Relaxed structures from a DFT study of the reaction O-H* + (O)2Hf(NEtMe)2* → (O)3Hf(NEtMe)* + HNEtMe (later ligand exchange; following O-H* + Hf(NEtMe)4 → O-Hf(NEtMe)3* + HNEtMe and then O-H* + O-Hf(NEtMe)3* → (O)2Hf(NEtMe)2* + HNEtMe; the grafted Hf is bonded to two O and one OH of the surface) on hydroxylated α-Al2O3(0001), with 15.3 bridging OH per nm²

They can include metastable forms and reference structures, such as a clean host or a free molecule. Learned potentials proposed many of the starting structures, and made any amorphous part.

A slab (Al49C6H35HfN2O84), relaxed in r2SCAN+rVV10 with the first 35 atoms held:
177
Lattice="12.5758 0 0 -6.2879 10.891 0 0 0 25" pbc="T T F"
Al 0.001 0 6
Al 8.085 1.556 6
Al 3.594 3.112 6
Al -0.897 4.668 6
Al 7.187 6.224 6
Al 2.696 7.78 6
Al -1.796 9.335 6
O 11.002 0.59 6.137
O 1.299 1.069 6.137
O 3.871 1.453 6.137
O 6.511 2.146 6.137
O 9.383 2.625 6.137
O -0.621 3.009 6.137
O 2.019 3.702 6.137
O 4.892 4.181 6.137
O 7.464 4.565 6.137
O -2.472 5.258 6.137
O 0.401 5.737 6.137
O 2.972 6.121 6.137
O 5.612 6.814 6.137
O -4.091 7.293 6.137
O -1.519 7.677 6.137
O 1.121 8.369 6.137
O 3.994 8.848 6.137
O 6.565 9.233 6.137
O -3.37 9.925 6.137
O -0.498 10.404 6.137
O 2.074 10.789 6.137
Al 5.391 1.038 7.002
Al 0.899 2.594 7.002
Al 8.984 4.149 7.002
Al 4.492 5.705 7.002
Al 0.001 7.261 7.002
Al -4.491 8.817 7.002
Al 3.594 10.373 7.002
Al 2.694 0.52 7.279
Al 10.781 2.075 7.281
Al 6.288 3.631 7.281
Al 1.797 5.187 7.282
Al -2.694 6.741 7.281
Al 5.39 8.298 7.281
Al 0.9 9.854 7.28
O 4.277 0.065 8.277
O 6.79 0.558 8.278
O 9.599 0.933 8.277
O -0.215 1.622 8.279
O 2.298 2.115 8.277
O 5.106 2.487 8.278
O 7.868 3.177 8.28
O 10.381 3.674 8.281
O 0.615 4.046 8.279
O 3.377 4.734 8.278
O 5.891 5.227 8.276
O 8.7 5.6 8.281
O -1.116 6.289 8.284
O 1.396 6.782 8.28
O 4.207 7.156 8.278
O 6.972 7.844 8.281
O -3.092 8.336 8.277
O -0.286 8.71 8.279
O 2.479 9.4 8.28
O 4.994 9.894 8.278
O -4.774 10.267 8.276
Al 0.005 0.001 9.15
Al 8.088 1.557 9.149
Al 3.592 3.113 9.15
Al -1.797 9.333 9.135
Al -0.893 4.667 9.154
Al 7.187 6.22 9.152
Al 2.694 7.776 9.152
Al 5.387 1.041 9.608
Al 0.897 2.6 9.615
Al 8.98 4.152 9.613
Al 4.487 5.705 9.613
Al -0.004 7.256 9.619
Al -4.495 8.812 9.61
Al 3.597 10.37 9.607
O 8.367 0.123 10.458
O 11.187 0.477 10.465
O 1.113 0.966 10.465
O 3.87 1.673 10.461
O 6.695 2.03 10.468
O 9.194 2.52 10.465
O -0.63 3.231 10.457
O 2.202 3.591 10.468
O 4.71 4.072 10.457
O 7.461 4.786 10.465
O -2.292 5.15 10.482
O 0.206 5.632 10.477
O 2.967 6.343 10.464
O 5.798 6.702 10.463
O 8.3 7.184 10.47
O -1.527 7.895 10.479
O 1.299 8.267 10.465
O 3.809 8.742 10.464
O 6.568 9.458 10.465
O -3.188 9.821 10.452
O -0.681 10.295 10.461
Al 2.694 0.521 11.387
Al 10.778 2.068 11.382
Al 6.288 3.627 11.386
Al 1.802 5.188 11.431
Al -2.7 6.73 11.416
Al 5.396 8.302 11.391
Al 0.919 9.861 11.361
Al 12.554 0.022 11.722
Al 8.062 1.575 11.724
Al 3.575 3.131 11.715
Al -0.933 4.68 11.723
Al 7.152 6.244 11.722
Al 2.699 7.784 11.723
Al -1.83 9.356 11.682
O 4.243 7.322 12.549
O 6.936 0.427 12.599
H 4.82 0.601 12.644
O 9.6 1.089 12.567
O -0.422 1.544 12.624
O 2.448 1.997 12.604
H 0.327 2.165 12.647
O 5.114 2.646 12.565
O 7.659 3.092 12.63
O 10.524 3.536 12.606
O 0.607 4.243 12.577
O 3.182 4.639 12.614
O 6.035 5.107 12.61
O 8.684 5.769 12.581
O 1.612 6.686 12.633
O 6.769 7.772 12.626
O -2.968 8.244 12.575
H 7.519 8.391 12.625
O -0.29 8.893 12.6
O 2.269 9.309 12.621
O 5.139 9.785 12.605
O -4.769 10.442 12.577
O -2.21 10.863 12.618
H 8.416 3.702 12.654
H 3.912 5.277 12.654
O -1.349 6.198 12.683
H 3.019 9.928 12.663
H 7.311 0.15 13.439
H 2.826 1.742 13.449
H -1.642 3.244 13.425
H 6.434 4.822 13.436
H 5.512 9.494 13.44
H 9.768 1.357 13.47
H 5.263 2.931 13.467
H 0.725 4.443 13.529
H 8.848 5.999 13.494
H 4.383 7.489 13.48
H -2.818 8.118 13.512
H -0.323 9.315 13.49
H -4.633 10.747 13.474
Hf 0.087 6.961 13.766
H 2.943 5.66 14.79
H -1.75 4.757 14.908
H -2.584 9.821 15.053
N 0.238 5.391 15.167
N -0.174 8.511 15.206
H 1.673 9.483 15.224
H -0.687 3.534 15.639
C -0.91 4.616 15.594
H 2.341 7.12 15.607
H -1.92 7.424 15.556
C 2.554 6.052 15.732
C 0.773 9.401 15.841
C -1.371 8.283 15.992
H 0.382 10.421 15.986
C 1.305 5.291 16.149
C -2.325 9.477 16.059
H 1.571 4.231 16.308
H 3.326 5.969 16.499
H -1.252 4.903 16.602
H -3.241 9.219 16.597
H -1.86 10.315 16.581
H 1.084 9.039 16.837
H -1.118 7.959 17.017
H 0.955 5.661 17.129

A slab (Al49C3H26HfNO84), relaxed in r2SCAN+rVV10 with the first 35 atoms held:
164
Lattice="12.5758 0 0 -6.2879 10.891 0 0 0 25" pbc="T T F"
Al 0.001 0 6
Al 8.085 1.556 6
Al 3.594 3.112 6
Al -0.897 4.668 6
Al 7.187 6.224 6
Al 2.696 7.78 6
Al -1.796 9.335 6
O 11.002 0.59 6.137
O 1.299 1.069 6.137
O 3.871 1.453 6.137
O 6.511 2.146 6.137
O 9.383 2.625 6.137
O -0.621 3.009 6.137
O 2.019 3.702 6.137
O 4.892 4.181 6.137
O 7.464 4.565 6.137
O -2.472 5.258 6.137
O 0.401 5.737 6.137
O 2.972 6.121 6.137
O 5.612 6.814 6.137
O -4.091 7.293 6.137
O -1.519 7.677 6.137
O 1.121 8.369 6.137
O 3.994 8.848 6.137
O 6.565 9.233 6.137
O -3.37 9.925 6.137
O -0.498 10.404 6.137
O 2.074 10.789 6.137
Al 5.391 1.038 7.002
Al 0.899 2.594 7.002
Al 8.984 4.149 7.002
Al 4.492 5.705 7.002
Al 0.001 7.261 7.002
Al -4.491 8.817 7.002
Al 3.594 10.373 7.002
Al 2.695 0.52 7.279
Al 10.78 2.075 7.281
Al 6.289 3.631 7.28
Al 1.798 5.187 7.281
Al -2.694 6.742 7.282
Al 5.39 8.298 7.281
Al 0.899 9.855 7.281
O 4.275 0.067 8.275
O 6.79 0.56 8.276
O 9.598 0.932 8.279
O -0.216 1.622 8.279
O 2.297 2.116 8.276
O 5.106 2.49 8.277
O 7.87 3.177 8.28
O 10.382 3.672 8.281
O 0.614 4.046 8.281
O 3.378 4.734 8.277
O 5.892 5.228 8.276
O 8.702 5.6 8.28
O -1.115 6.288 8.286
O 1.396 6.781 8.28
O 4.207 7.156 8.278
O 6.973 7.844 8.281
O -3.091 8.338 8.279
O -0.287 8.71 8.28
O 2.478 9.399 8.28
O 4.993 9.893 8.278
O -4.775 10.268 8.277
Al 0.003 0 9.147
Al 3.593 3.114 9.148
Al -1.796 9.338 9.148
Al 8.086 1.555 9.153
Al -0.896 4.666 9.156
Al 7.19 6.221 9.152
Al 2.693 7.777 9.15
Al 5.389 1.044 9.607
Al 0.898 2.599 9.611
Al 8.981 4.148 9.612
Al 4.493 5.705 9.61
Al -0.007 7.26 9.613
Al -4.49 8.814 9.611
Al 3.59 10.37 9.611
O 8.362 0.12 10.462
O 11.187 0.473 10.464
O 1.11 0.967 10.463
O 3.869 1.679 10.458
O 6.698 2.035 10.464
O 9.199 2.518 10.468
O -0.626 3.228 10.464
O 2.208 3.593 10.462
O 4.712 4.076 10.459
O 7.464 4.787 10.463
O -2.287 5.142 10.478
O 0.209 5.631 10.482
O 2.972 6.342 10.46
O 5.802 6.702 10.464
O 8.302 7.183 10.47
O -1.529 7.893 10.481
O 1.298 8.263 10.47
O 3.81 8.74 10.464
O 6.569 9.456 10.464
O -3.188 9.823 10.459
O -0.689 10.303 10.453
Al 2.691 0.527 11.377
Al 10.779 2.062 11.383
Al 6.292 3.629 11.385
Al 1.813 5.19 11.41
Al -2.697 6.727 11.405
Al 5.397 8.298 11.387
Al 0.895 9.869 11.387
Al 12.552 0.013 11.718
Al 8.067 1.575 11.73
Al 3.58 3.132 11.712
Al -0.929 4.669 11.729
Al 7.158 6.245 11.724
Al 2.707 7.779 11.718
Al -1.816 9.386 11.712
O 4.247 7.315 12.548
O 4.052 0.005 12.619
O 6.927 0.455 12.58
O 9.608 1.085 12.565
O -0.417 1.535 12.627
O 2.441 2.008 12.609
H 0.345 2.139 12.626
O 5.116 2.653 12.566
O 7.666 3.099 12.629
O 10.533 3.53 12.619
H 8.421 3.711 12.643
O 0.626 4.225 12.559
O 3.169 4.628 12.625
O 6.043 5.109 12.614
O 8.694 5.768 12.571
O 1.621 6.658 12.635
O 6.775 7.775 12.624
O -2.937 8.236 12.58
H 7.515 8.404 12.61
O -0.299 8.992 12.618
O 2.259 9.291 12.63
O 5.138 9.778 12.606
O -4.771 10.439 12.575
H 4.817 0.605 12.65
H 3.887 5.277 12.695
O -1.338 6.167 12.669
H 3.003 9.914 12.696
H 7.175 0.122 13.444
H 2.862 1.711 13.419
H -1.637 3.225 13.435
H 6.452 4.816 13.432
H 5.522 9.485 13.436
H 9.766 1.335 13.474
H 5.269 2.933 13.467
H 0.949 4.251 13.458
H 8.898 5.95 13.487
Hf 0.015 7.316 13.468
H 4.377 7.503 13.476
H -2.923 8.15 13.533
H -4.635 10.763 13.466
H -0.302 4.823 15.239
H 1.434 5.256 15.226
H -0.633 9.529 15.388
N -0.091 7.502 15.531
C 0.54 5.16 15.855
C -0.384 8.782 16.147
C 0.208 6.488 16.515
H 0.74 4.383 16.593
H 0.472 9.165 16.726
H -1.237 8.718 16.841
H 1.056 6.801 17.149
H -0.645 6.353 17.202

A slab (Al49C3H26HfNO84), relaxed in r2SCAN+rVV10 with the first 35 atoms held:
164
Lattice="12.5758 0 0 -6.2879 10.891 0 0 0 25" pbc="T T F"
Al 0.001 0 6
Al 8.085 1.556 6
Al 3.594 3.112 6
Al -0.897 4.668 6
Al 7.187 6.224 6
Al 2.696 7.78 6
Al -1.796 9.335 6
O 11.002 0.59 6.137
O 1.299 1.069 6.137
O 3.871 1.453 6.137
O 6.511 2.146 6.137
O 9.383 2.625 6.137
O -0.621 3.009 6.137
O 2.019 3.702 6.137
O 4.892 4.181 6.137
O 7.464 4.565 6.137
O -2.472 5.258 6.137
O 0.401 5.737 6.137
O 2.972 6.121 6.137
O 5.612 6.814 6.137
O -4.091 7.293 6.137
O -1.519 7.677 6.137
O 1.121 8.369 6.137
O 3.994 8.848 6.137
O 6.565 9.233 6.137
O -3.37 9.925 6.137
O -0.498 10.404 6.137
O 2.074 10.789 6.137
Al 5.391 1.038 7.002
Al 0.899 2.594 7.002
Al 8.984 4.149 7.002
Al 4.492 5.705 7.002
Al 0.001 7.261 7.002
Al -4.491 8.817 7.002
Al 3.594 10.373 7.002
Al 2.696 0.52 7.279
Al 10.78 2.075 7.281
Al 6.289 3.631 7.28
Al 1.798 5.187 7.281
Al -2.694 6.742 7.281
Al 5.39 8.298 7.281
Al 0.899 9.855 7.281
O 4.275 0.067 8.276
O 6.789 0.56 8.277
O 9.598 0.932 8.279
O -0.216 1.622 8.28
O 2.297 2.116 8.276
O 5.106 2.49 8.276
O 7.87 3.177 8.28
O 10.383 3.671 8.28
O 0.614 4.046 8.281
O 3.378 4.734 8.277
O 5.892 5.227 8.276
O 8.702 5.6 8.28
O -1.115 6.288 8.285
O 1.396 6.781 8.28
O 4.207 7.156 8.278
O 6.973 7.844 8.281
O -3.091 8.337 8.28
O -0.287 8.71 8.28
O 2.478 9.4 8.279
O 4.993 9.893 8.277
O -4.774 10.268 8.277
Al 0.003 -0.001 9.147
Al 3.594 3.114 9.148
Al -1.796 9.338 9.149
Al 8.086 1.553 9.154
Al -0.897 4.666 9.155
Al 7.19 6.22 9.151
Al 2.693 7.777 9.15
Al 5.389 1.044 9.608
Al 0.899 2.599 9.612
Al 8.98 4.147 9.611
Al 4.492 5.706 9.61
Al -0.005 7.26 9.614
Al -4.489 8.814 9.611
Al 3.589 10.37 9.61
O 8.362 0.121 10.463
O 11.188 0.472 10.465
O 1.111 0.966 10.464
O 3.868 1.68 10.458
O 6.698 2.036 10.463
O 9.199 2.518 10.468
O -0.624 3.226 10.468
O 2.205 3.594 10.464
O 4.711 4.076 10.459
O 7.463 4.787 10.463
O -2.288 5.139 10.476
O 0.207 5.629 10.483
O 2.972 6.343 10.458
O 5.801 6.702 10.463
O 8.301 7.183 10.469
O -1.528 7.891 10.483
O 1.299 8.266 10.467
O 3.811 8.74 10.462
O 6.569 9.455 10.464
O -3.186 9.822 10.459
O -0.689 10.303 10.453
Al 2.692 0.525 11.376
Al 10.779 2.058 11.385
Al 6.291 3.628 11.386
Al 1.812 5.196 11.411
Al -2.7 6.725 11.401
Al 5.396 8.297 11.386
Al 0.897 9.869 11.392
Al 12.553 0.012 11.717
Al 8.067 1.576 11.731
Al 3.578 3.133 11.712
Al -0.929 4.66 11.727
Al 7.156 6.244 11.723
Al 2.706 7.782 11.717
Al -1.808 9.387 11.717
O 4.246 7.314 12.545
O 4.052 0.006 12.619
O 6.926 0.459 12.579
O 9.608 1.084 12.565
O -0.415 1.533 12.628
O 2.436 2.009 12.606
H 0.348 2.134 12.628
O 5.113 2.654 12.566
O 7.665 3.099 12.629
O 10.533 3.526 12.62
H 8.419 3.713 12.644
O 0.625 4.237 12.577
O 3.166 4.63 12.622
O 6.042 5.109 12.613
O 8.693 5.768 12.57
O 1.614 6.666 12.625
O 6.774 7.775 12.624
O -2.925 8.233 12.581
H 7.509 8.41 12.606
O -0.29 8.995 12.622
O 2.269 9.297 12.627
O 5.138 9.777 12.604
O -4.769 10.436 12.576
H 4.816 0.609 12.651
H 3.883 5.279 12.698
O -1.348 6.155 12.664
H 3.014 9.92 12.683
H 2.852 1.718 13.421
H -1.635 3.221 13.434
H 6.447 4.818 13.434
H 5.512 9.486 13.438
H 7.153 0.131 13.451
H 9.766 1.332 13.476
H 5.269 2.928 13.469
H 0.977 4.259 13.466
H 8.898 5.949 13.485
Hf -0.007 7.297 13.458
H 4.378 7.495 13.474
H -2.957 8.175 13.535
H -4.636 10.764 13.466
H 1.403 9.489 15.191
H -0.301 9.958 15.306
H -0.635 5.209 15.365
N -0.086 7.235 15.524
C 0.553 9.582 15.876
C -0.383 5.953 16.131
C 0.228 8.241 16.514
H 0.81 10.321 16.636
H 0.466 5.557 16.71
H -1.245 6.008 16.815
H 1.082 7.913 17.131
H -0.616 8.364 17.214

A slab (Al49C3H26HfNO84), relaxed in r2SCAN+rVV10 with the first 35 atoms held:
164
Lattice="12.5758 0 0 -6.2879 10.891 0 0 0 25" pbc="T T F"
Al 0.001 0 6
Al 8.085 1.556 6
Al 3.594 3.112 6
Al -0.897 4.668 6
Al 7.187 6.224 6
Al 2.696 7.78 6
Al -1.796 9.335 6
O 11.002 0.59 6.137
O 1.299 1.069 6.137
O 3.871 1.453 6.137
O 6.511 2.146 6.137
O 9.383 2.625 6.137
O -0.621 3.009 6.137
O 2.019 3.702 6.137
O 4.892 4.181 6.137
O 7.464 4.565 6.137
O -2.472 5.258 6.137
O 0.401 5.737 6.137
O 2.972 6.121 6.137
O 5.612 6.814 6.137
O -4.091 7.293 6.137
O -1.519 7.677 6.137
O 1.121 8.369 6.137
O 3.994 8.848 6.137
O 6.565 9.233 6.137
O -3.37 9.925 6.137
O -0.498 10.404 6.137
O 2.074 10.789 6.137
Al 5.391 1.038 7.002
Al 0.899 2.594 7.002
Al 8.984 4.149 7.002
Al 4.492 5.705 7.002
Al 0.001 7.261 7.002
Al -4.491 8.817 7.002
Al 3.594 10.373 7.002
Al 2.696 0.52 7.28
Al 10.78 2.075 7.281
Al 6.289 3.63 7.28
Al 1.798 5.187 7.281
Al -2.694 6.742 7.281
Al 5.391 8.298 7.28
Al 0.898 9.855 7.282
O 4.275 0.067 8.277
O 6.789 0.559 8.277
O 9.598 0.932 8.28
O -0.216 1.623 8.28
O 2.297 2.117 8.277
O 5.107 2.489 8.277
O 7.87 3.176 8.281
O 10.383 3.671 8.28
O 0.614 4.047 8.282
O 3.378 4.733 8.277
O 5.892 5.227 8.276
O 8.701 5.599 8.279
O -1.115 6.288 8.285
O 1.396 6.781 8.28
O 4.208 7.157 8.276
O 6.972 7.845 8.28
O -3.091 8.337 8.279
O -0.287 8.71 8.281
O 2.479 9.4 8.279
O 4.993 9.894 8.277
O -4.775 10.269 8.276
Al 0.003 0 9.147
Al 3.595 3.113 9.147
Al 2.693 7.777 9.146
Al 8.085 1.553 9.155
Al -0.897 4.667 9.155
Al 7.19 6.221 9.15
Al -1.798 9.337 9.153
Al 5.389 1.041 9.609
Al 0.898 2.6 9.612
Al 8.979 4.146 9.611
Al 4.494 5.705 9.608
Al -0.006 7.262 9.614
Al -4.488 8.815 9.61
Al 3.588 10.373 9.611
O 8.361 0.119 10.466
O 11.187 0.474 10.466
O 1.111 0.967 10.464
O 3.868 1.68 10.459
O 6.697 2.034 10.464
O 9.198 2.518 10.469
O -0.625 3.229 10.469
O 2.204 3.594 10.466
O 4.711 4.075 10.459
O 7.461 4.786 10.463
O -2.289 5.141 10.475
O 0.209 5.632 10.487
O 2.977 6.344 10.454
O 5.801 6.702 10.462
O 8.298 7.182 10.465
O -1.53 7.891 10.481
O 1.303 8.265 10.467
O 3.816 8.742 10.46
O 6.571 9.456 10.464
O -3.186 9.822 10.457
O -0.688 10.3 10.458
Al 2.694 0.522 11.376
Al 10.778 2.061 11.386
Al 6.291 3.626 11.386
Al 1.818 5.196 11.406
Al -2.704 6.729 11.4
Al 5.402 8.299 11.385
Al 0.891 9.861 11.402
Al 12.553 0.014 11.717
Al 8.066 1.57 11.732
Al 3.579 3.132 11.712
Al -0.935 4.667 11.728
Al 7.154 6.242 11.721
Al 2.719 7.792 11.707
Al -1.803 9.381 11.725
O 4.251 7.317 12.546
O 4.05 0.005 12.618
O 6.923 0.454 12.581
O 9.609 1.087 12.568
O -0.415 1.536 12.628
O 2.435 2.012 12.609
H 0.354 2.13 12.624
O 5.113 2.653 12.567
O 7.664 3.096 12.629
O 10.532 3.53 12.621
H 8.418 3.709 12.642
O 0.621 4.266 12.581
O 3.17 4.632 12.622
O 6.039 5.108 12.613
O 8.689 5.766 12.566
O 1.637 6.673 12.616
O 6.778 7.775 12.622
O -2.945 8.238 12.57
H 7.517 8.405 12.6
O -0.294 8.974 12.631
O 2.272 9.298 12.627
O 5.141 9.778 12.606
O -4.771 10.44 12.577
H 4.815 0.605 12.655
H 3.891 5.278 12.693
O -1.36 6.168 12.662
H 3.01 9.929 12.686
H 2.855 1.716 13.421
H -1.641 3.238 13.442
H 6.442 4.819 13.435
H 5.528 9.484 13.434
H 7.142 0.125 13.453
H 9.763 1.35 13.475
H 5.268 2.932 13.469
H 0.963 4.226 13.472
H 8.897 5.939 13.483
Hf 0.026 7.256 13.459
H 4.376 7.512 13.473
H -2.996 8.194 13.523
H -4.638 10.771 13.465
H 2.455 8.235 15.138
H 2.595 6.475 15.242
H -2.135 7.02 15.425
N -0.04 7.204 15.526
C 2.396 7.381 15.822
C -1.335 7.136 16.169
C 1.032 7.317 16.49
H 3.186 7.492 16.568
H -1.562 8.039 16.757
H -1.416 6.274 16.85
H 0.889 8.217 17.114
H 1.007 6.463 17.189

A slab (Al49C3H26HfNO84), relaxed in r2SCAN+rVV10 with the first 35 atoms held:
164
Lattice="12.5758 0 0 -6.2879 10.891 0 0 0 25" pbc="T T F"
Al 0.001 0 6
Al 8.085 1.556 6
Al 3.594 3.112 6
Al -0.897 4.668 6
Al 7.187 6.224 6
Al 2.696 7.78 6
Al -1.796 9.335 6
O 11.002 0.59 6.137
O 1.299 1.069 6.137
O 3.871 1.453 6.137
O 6.511 2.146 6.137
O 9.383 2.625 6.137
O -0.621 3.009 6.137
O 2.019 3.702 6.137
O 4.892 4.181 6.137
O 7.464 4.565 6.137
O -2.472 5.258 6.137
O 0.401 5.737 6.137
O 2.972 6.121 6.137
O 5.612 6.814 6.137
O -4.091 7.293 6.137
O -1.519 7.677 6.137
O 1.121 8.369 6.137
O 3.994 8.848 6.137
O 6.565 9.233 6.137
O -3.37 9.925 6.137
O -0.498 10.404 6.137
O 2.074 10.788 6.137
Al 5.39 1.038 7.002
Al 0.899 2.594 7.002
Al 8.984 4.149 7.002
Al 4.492 5.705 7.002
Al 0.001 7.261 7.002
Al -4.49 8.817 7.002
Al 3.594 10.373 7.002
Al 2.697 0.52 7.28
Al 10.78 2.076 7.282
Al 6.29 3.631 7.281
Al 1.797 5.187 7.281
Al -2.694 6.742 7.282
Al 5.39 8.297 7.28
Al 0.898 9.855 7.281
O 4.274 0.066 8.277
O 6.791 0.563 8.276
O 9.6 0.933 8.278
O -0.214 1.62 8.283
O 2.296 2.114 8.279
O 5.107 2.49 8.276
O 7.871 3.18 8.282
O 10.383 3.672 8.28
O 0.614 4.043 8.28
O 3.376 4.733 8.278
O 5.891 5.227 8.277
O 8.7 5.604 8.282
O -1.115 6.288 8.282
O 1.396 6.78 8.277
O 4.206 7.155 8.277
O 6.972 7.845 8.283
O -3.092 8.338 8.282
O -0.286 8.71 8.277
O 2.479 9.402 8.277
O 4.994 9.892 8.278
O -4.775 10.267 8.281
Al 3.594 3.113 9.149
Al 2.69 7.778 9.147
Al 6.288 10.888 9.147
Al 8.089 1.558 9.156
Al -0.897 4.667 9.154
Al 7.186 6.221 9.153
Al -1.792 9.336 9.151
Al 5.396 1.046 9.606
Al 0.898 2.595 9.614
Al 8.981 4.151 9.615
Al 4.486 5.704 9.61
Al -0.003 7.259 9.612
Al -4.489 8.816 9.609
Al 3.588 10.373 9.609
O -0.681 10.305 10.446
O 8.366 0.126 10.461
O 11.192 0.472 10.463
O 1.119 0.955 10.475
O 3.874 1.682 10.454
O 6.7 2.043 10.464
O 9.203 2.52 10.468
O -0.625 3.224 10.469
O 2.202 3.588 10.467
O 4.707 4.077 10.462
O 7.466 4.796 10.47
O -2.294 5.146 10.475
O 0.208 5.624 10.473
O 2.965 6.34 10.458
O 5.796 6.701 10.461
O 8.295 7.2 10.483
O -1.519 7.892 10.477
O 1.303 8.267 10.458
O 3.804 8.738 10.454
O 6.567 9.447 10.475
O -3.186 9.813 10.471
Al 2.715 0.521 11.363
Al 10.783 2.058 11.392
Al 6.29 3.634 11.391
Al 1.802 5.19 11.408
Al -2.703 6.743 11.414
Al 5.365 8.285 11.379
Al 0.907 9.874 11.396
Al 12.558 0.002 11.713
Al 8.071 1.585 11.733
Al 3.572 3.133 11.716
Al -0.937 4.667 11.723
Al 7.157 6.252 11.725
Al 2.683 7.783 11.713
Al -1.762 9.376 11.719
O 4.214 7.305 12.541
O 4.06 0.001 12.601
O 6.928 0.47 12.575
O 9.611 1.089 12.567
O -0.403 1.516 12.632
O 2.441 1.984 12.607
H 0.348 2.134 12.639
O 5.109 2.661 12.569
O 7.666 3.109 12.629
O 10.53 3.526 12.61
O 0.616 4.228 12.574
O 3.155 4.633 12.624
O 6.039 5.116 12.613
O 8.683 5.811 12.6
O -1.351 6.164 12.641
O 1.584 6.671 12.621
O 6.712 7.762 12.643
O -0.251 8.998 12.609
O 2.281 9.307 12.619
O 5.122 9.779 12.588
O -4.76 10.375 12.607
H 4.821 0.605 12.651
H 8.416 3.726 12.663
H 3.875 5.28 12.692
O -2.807 8.224 12.681
H 7.321 8.509 12.655
H 3.035 9.92 12.663
H -3.595 8.736 12.888
H 7.145 0.131 13.445
H 2.874 1.701 13.417
H 6.45 4.833 13.433
H 9.765 1.337 13.477
H 5.266 2.936 13.472
H -1.67 3.265 13.454
H 0.925 4.313 13.476
H 8.872 6.159 13.473
Hf -0.018 7.29 13.477
H 4.359 7.473 13.471
H 5.421 9.512 13.459
H -4.655 10.783 13.47
H 2.537 6.341 15.199
H 2.536 8.109 15.241
H -2.128 7.375 15.404
N -0.032 7.238 15.54
C 2.407 7.209 15.852
C -1.339 7.301 16.164
C 1.037 7.204 16.511
H 3.197 7.191 16.605
H -1.555 6.409 16.774
H -1.442 8.179 16.819
H 0.944 6.311 17.154
H 0.957 8.07 17.191
